Relaxed crystal structures

TaNb3C4 (Cmmm), relaxed in r2SCAN:
{"group": "Cmmm", "cell": {"a": 6.331, "b": 8.954, "c": 3.167}, "sites": [["Ta", "2a", 0, 0, 0], ["Nb", "2b", 0.5, 0, 0], ["Nb", "4f", 0.25, 0.25, 0.5], ["C", "4h", 0.2469, 0, 0.5], ["C", "4i", 0, 0.2484, 0]]}
